Relaxed structures: V4Ni2P3

Films of V4Ni2P3 with (010) faces were cut to different thicknesses. Each has the bulk's composition, and bare surfaces. Indices refer to the conventional cell of the ordered crystal (Amm2). On the hexagonal axes of the simpler crystal in which V and Ni aren't told apart, (010) is of the type {10-10}. The in-plane lattice was held at the bulk's, and all atoms relaxed.

V4Ni2P3 (Amm2), relaxed in r2SCAN:
{"group": "Amm2", "cell": {"a": 3.353, "b": 10.53, "c": 6.02}, "sites": [["Ni", "4e", 0.5, 0.1311, 0.2916], ["P", "2a", 0, 0, 0.3921], ["P", "4e", 0.5, 0.169, 0.9256], ["V", "2a", 0, 0, 0.9982], ["V", "2b", 0.5, 0, 0.664], ["V", "4d", 0, 0.1983, 0.621]]}

The (010) surface of V4Ni2P3 (Amm2), 5.2 Å film, spin-polarized, relaxed in PBEsol:
9
Lattice="3.3417 0 0 0 5.9892 0 0 0 17.1672" pbc="T T F"
P 1.671 3.423 6.75
V 0 5.168 6.678
Ni 1.671 1.287 7.269
P 0 0.722 8.584
V 0 3.044 8.584
V 1.671 5.041 8.584
Ni 1.671 1.287 9.898
P 1.671 3.423 10.418
V 0 5.168 10.49

The (010) surface of V4Ni2P3 (Amm2), 5.2 Å film, spin-polarized, relaxed in r2SCAN (doubtful):
9
Lattice="3.3534 0 0 0 6.0201 0 0 0 17.1672" pbc="T T F"
V 0 5.229 6.586
P 1.677 3.425 6.715
Ni 1.677 1.288 7.242
P 0 0.723 8.584
V 0 3.045 8.584
V 1.677 5.058 8.584
Ni 1.677 1.288 9.925
P 1.677 3.425 10.452
V 0 5.229 10.581

The (010) surface of V4Ni2P3 (Amm2), 10.5 Å film, relaxed in PBEsol:
18
Lattice="3.3417 0 0 0 5.9892 0 0 0 22.4025" pbc="T T F"
V 0 5.133 6.702
P 1.671 3.382 6.756
Ni 1.671 1.269 7.294
V 1.671 5.017 8.547
P 0 0.665 8.589
V 0 3.013 8.63
Ni 1.671 1.282 9.962
P 1.671 3.496 10.35
V 0 5.307 10.692
V 0 2.312 11.71
P 1.671 0.501 12.052
Ni 1.671 4.277 12.44
V 0 0.018 13.773
P 0 3.66 13.813
V 1.671 2.022 13.856
Ni 1.671 4.264 15.108
P 1.671 0.387 15.646
V 0 2.138 15.7

The (010) surface of V4Ni2P3 (Amm2), 10.5 Å film, relaxed in r2SCAN:
18
Lattice="3.3534 0 0 0 6.0201 0 0 0 22.4025" pbc="T T F"
P 1.677 3.393 6.735
V 0 5.167 6.664
Ni 1.677 1.274 7.281
V 1.677 5.04 8.523
P 0 0.675 8.576
V 0 3.028 8.614
Ni 1.677 1.289 9.959
P 1.677 3.509 10.346
V 0 5.336 10.687
V 0 2.326 11.716
P 1.677 0.499 12.057
Ni 1.677 4.299 12.443
V 0 0.018 13.789
P 0 3.685 13.826
V 1.677 2.03 13.88
Ni 1.677 4.284 15.122
P 1.677 0.383 15.668
V 0 2.157 15.738

The (010) surface of V4Ni2P3 (Amm2), 15.7 Å film, relaxed in PBEsol:
27
Lattice="3.3417 0 0 0 5.9892 0 0 0 27.6377" pbc="T T F"
V 0 5.137 6.7
P 1.671 3.378 6.752
Ni 1.671 1.264 7.287
V 1.671 5.009 8.544
P 0 0.666 8.586
V 0 3.012 8.629
Ni 1.671 1.275 9.955
P 1.671 3.478 10.352
V 0 5.307 10.696
V 0 2.272 11.737
P 1.671 0.469 12.047
Ni 1.671 4.253 12.452
V 0 0.023 13.819
V 1.671 2.011 13.819
P 0 3.631 13.819
Ni 1.671 4.253 15.185
P 1.671 0.469 15.591
V 0 2.272 15.9
V 0 5.307 16.941
P 1.671 3.478 17.286
Ni 1.671 1.275 17.683
V 0 3.012 19.008
P 0 0.666 19.052
V 1.671 5.009 19.093
Ni 1.671 1.264 20.351
P 1.671 3.378 20.886
V 0 5.137 20.938

The (010) surface of V4Ni2P3 (Amm2), 15.7 Å film, relaxed in r2SCAN:
27
Lattice="3.3534 0 0 0 6.0201 0 0 0 27.6377" pbc="T T F"
V 0 5.17 6.645
P 1.677 3.39 6.713
Ni 1.677 1.27 7.26
V 1.677 5.034 8.502
P 0 0.677 8.557
V 0 3.028 8.599
Ni 1.677 1.283 9.937
P 1.677 3.492 10.329
V 0 5.337 10.675
V 0 2.284 11.732
P 1.677 0.464 12.033
Ni 1.677 4.273 12.438
V 0 0.025 13.819
V 1.677 2.02 13.819
P 0 3.656 13.819
Ni 1.677 4.273 15.2
P 1.677 0.464 15.604
V 0 2.284 15.905
V 0 5.337 16.963
P 1.677 3.492 17.309
Ni 1.677 1.283 17.701
V 0 3.028 19.039
P 0 0.677 19.081
V 1.677 5.034 19.136
Ni 1.677 1.27 20.377
P 1.677 3.39 20.925
V 0 5.17 20.993

The (010) surface of V4Ni2P3 (Amm2), 20.9 Å film, relaxed in PBEsol:
36
Lattice="3.3417 0 0 0 5.9892 0 0 0 32.873" pbc="T T F"
V 0 5.137 6.698
P 1.671 3.379 6.752
Ni 1.671 1.264 7.285
V 1.671 5.01 8.544
P 0 0.666 8.584
V 0 3.011 8.63
Ni 1.671 1.274 9.955
P 1.671 3.478 10.351
V 0 5.308 10.697
V 0 2.272 11.735
P 1.671 0.469 12.046
Ni 1.671 4.251 12.451
V 0 0.018 13.814
V 1.671 2.009 13.82
P 0 3.63 13.816
Ni 1.671 4.248 15.182
P 1.671 0.452 15.591
V 0 2.268 15.9
V 0 5.263 16.973
P 1.671 3.447 17.282
Ni 1.671 1.253 17.691
P 0 0.635 19.057
V 0 3.012 19.059
V 1.671 5.004 19.053
Ni 1.671 1.256 20.422
P 1.671 3.464 20.827
V 0 5.267 21.138
V 0 2.314 22.176
P 1.671 0.483 22.522
Ni 1.671 4.269 22.918
V 0 0.017 24.243
V 1.671 2.015 24.329
P 0 3.66 24.289
Ni 1.671 4.258 25.588
P 1.671 0.384 26.121
V 0 2.143 26.175

The (010) surface of V4Ni2P3 (Amm2), 20.9 Å film, relaxed in r2SCAN:
36
Lattice="3.3534 0 0 0 6.0201 0 0 0 32.873" pbc="T T F"
V 0 5.171 6.63
P 1.677 3.39 6.699
Ni 1.677 1.27 7.244
P 0 0.678 8.541
V 1.677 5.035 8.487
V 0 3.027 8.586
Ni 1.677 1.283 9.923
P 1.677 3.492 10.312
V 0 5.339 10.661
V 0 2.283 11.717
P 1.677 0.464 12.019
Ni 1.677 4.27 12.421
V 0 0.018 13.802
V 1.677 2.019 13.803
P 0 3.656 13.799
Ni 1.677 4.267 15.179
P 1.677 0.448 15.586
V 0 2.281 15.892
V 0 5.291 16.981
P 1.677 3.458 17.287
Ni 1.677 1.257 17.694
P 0 0.646 19.074
V 0 3.028 19.071
V 1.677 5.029 19.07
Ni 1.677 1.26 20.452
P 1.677 3.474 20.854
V 0 5.293 21.156
V 0 2.329 22.212
P 1.677 0.482 22.561
Ni 1.677 4.293 22.95
V 0 0.017 24.287
P 0 3.688 24.332
V 1.677 2.025 24.386
Ni 1.677 4.28 25.629
P 1.677 0.38 26.174
V 0 2.161 26.243
